TaFe6In (P4/mmm)

This crystal was modelled from TaFe6Ga (P4/mmm; itself a constructed crystal) by replacing Ga by In.

Method
PBEsol: plane-wave DFT (VASP), gave the structure
PET-OMat-S: machine-learned potential, relaxed for itself

Computing times, on virtual CPUs of a shared AMD EPYC server
Method | k-points | One run
PBEsol (VASP) | 11×11×5 | not given
SCAN+rVV10 (VASP) | 11×11×5 | not given
LAK (VASP) | 11×11×5 | not given
PET-OMat-S | n/a | under 1 s on 1 CPU
PBEsol+DMFT (w2dynamics) | 12×12×6 | 19 min on 8 CPUs
One run is the wall time to compute the 8-atom cell from scratch, at fixed geometry with those k-points, plus any analysis of its bands, orbitals and charges, which differs between methods. DMFT's k-points and times are for primitive cells, which can have fewer atoms, and one run covers its bands and all the iterations of its loop.

A machine-learned potential finds that this structure, once disturbed, distorts and gains at least 29 meV per atom. The anisotropy is the energy with the spins across an axis, as a mean over such directions, less that with them along it. Here that axis is the crystal's main axis of symmetry. It is the spin-orbit part alone, with no dipolar or shape energy, for a perfectly ordered crystal at 0 K, from the magnetic force theorem on a finer k-mesh than the one listed (in the first method, 18×18×8). In tests on 17 metals, PBEsol gave the measured sign for 16, but came within a factor of two for only 10. Bulk TaFe6In was computed with parallel spins. At its relaxed geometry under PBEsol, the lower of two antiparallel starts ends about 35 meV per magnetic atom higher, and no other order was tried. A review of the runs doubts the formation energy from LAK (VASP), as the result may owe much to the strain of another method's geometry.

Structure
The crystal is tetragonal (P4/mmm). Its primitive cell in extended XYZ format, in Å:
8
Lattice="0 2.5616 -2.5616 0 2.5616 2.5616 7.7589 0 0" pbc="T T T"
Fe 0 2.562 0
Fe 3.879 2.562 0
Fe 1.942 1.281 1.281
Fe 5.817 1.281 1.281
Fe 1.942 1.281 -1.281
Fe 5.817 1.281 -1.281
In 3.879 0 0
Ta 0 0 0

Properties
Method | Formation energy (eV/atom) | Spin moment per atom (μB) | Volume per atom (Å³) | Magnetocrystalline anisotropy (positive for an easy axis), in meV/atom
PBEsol | 0.080 | 1.46 | 12.73 | 0.065
PET-OMat-S | 0.090 | n/a | 13.37 | n/a

It has no band gap in PBEsol, and the states at the Fermi level are mainly Fe d. Dynamical mean-field theory (PBEsol+DMFT in w2dynamics; U = 6.6 eV and J = 0.82 eV on Fe d) describes the paramagnet at 600 K. Such results depend on U and J. The paramagnet is a metal whose carriers scatter off the localised d electrons of Fe, so no mass enhancement is given. It has unscreened d moments of up to 1.7 μB.

Stability
At 0 K, PET-OMat-S finds it unstable against strain. In PBEsol it is unstable against its elements.